Relaxed structures: In0.125Ga0.875As/In0.5Al0.375Ga0.125As on InP(001)

Each layer is strained to the substrate's lattice, and an alloy is one quasirandom cell.

A superlattice of the two layers (Al7As48Ga23In18), relaxed in r2SCAN:
96
Lattice="8.3226 0 0 0 8.3226 0 0 0 34.1616" pbc="T T T"
Ga 0.005 4.207 0.718
Ga 4.157 4.199 0.742
In 0.011 8.283 0.663
Ga 4.156 8.28 0.739
As 2.077 4.185 2.113
As 6.248 4.263 2.061
As 6.167 8.22 2.115
As 2.158 8.305 2.17
Ga 2.094 2.094 3.491
In 6.235 2.093 3.507
Ga 2.094 6.233 3.521
Ga 6.232 6.23 3.522
As 0.1 2.077 4.93
As 4.066 2.086 4.947
As 0.004 6.243 4.871
As 4.161 6.231 4.891
Ga 0.023 4.172 6.248
Ga 4.145 4.17 6.252
Ga 0.023 8.31 6.254
Ga 4.144 8.309 6.259
As 6.247 0.003 7.596
As 2.094 4.172 7.607
As 6.235 4.157 7.575
As 2.081 8.31 7.628
Ga 6.233 2.092 8.948
Ga 6.232 6.229 8.942
Ga 2.094 2.092 8.956
Ga 2.094 6.229 8.951
As 4.164 2.074 10.333
As 0.002 2.158 10.276
As 0.014 6.165 10.255
As 4.15 6.244 10.312
Ga 0.023 4.174 11.673
Ga 4.15 4.171 11.67
In 0.026 8.311 11.742
Ga 4.147 8.307 11.693
As 6.244 4.241 12.978
As 2.091 4.154 13.069
As 6.128 8.23 13.11
As 2.207 0.012 13.199
Ga 2.132 2.122 14.522
In 6.212 2.116 14.492
Ga 2.121 6.205 14.473
Ga 6.204 6.194 14.458
As 8.319 6.236 15.748
As 0.093 2.078 15.88
As 4.166 6.133 15.873
As 4.09 2.187 16.004
Ga 4.157 4.202 17.386
In 8.319 4.2 17.382
In 4.162 8.281 17.39
In 8.321 8.276 17.379
As 2.184 4.194 18.814
As 6.132 4.256 18.85
As 2.076 8.306 18.93
As 6.245 8.226 18.968
In 2.121 2.126 20.396
In 6.202 2.117 20.378
In 2.119 6.21 20.445
Al 6.203 6.206 20.353
As 8.195 6.131 21.787
As 8.316 2.188 21.897
As 4.296 6.24 21.908
As 4.167 2.079 22.017
Al 4.193 4.19 23.287
Ga 8.275 4.195 23.282
Al 4.196 8.291 23.295
In 8.274 8.289 23.287
As 2.075 4.274 24.572
As 6.232 4.164 24.694
As 2.182 8.215 24.677
As 6.123 0.003 24.801
In 2.111 2.116 26.078
Al 6.212 2.114 26.085
Al 2.105 6.211 26.072
Al 6.214 6.213 26.08
As 8.319 6.242 27.352
As 8.21 2.076 27.465
As 4.162 6.138 27.455
As 4.275 2.183 27.569
Ga 4.199 4.197 28.96
In 8.276 4.195 28.975
In 4.201 8.289 28.976
In 8.272 8.284 28.982
As 2.189 4.152 30.337
As 2.077 0.019 30.468
As 6.122 4.279 30.485
As 6.234 8.21 30.616
In 2.12 6.203 31.93
In 2.128 2.131 31.982
In 6.198 2.124 31.986
Al 6.195 6.202 32.01
As 8.251 6.118 33.351
As 0.003 2.205 33.483
As 4.221 6.236 33.49
As 4.162 2.081 33.619
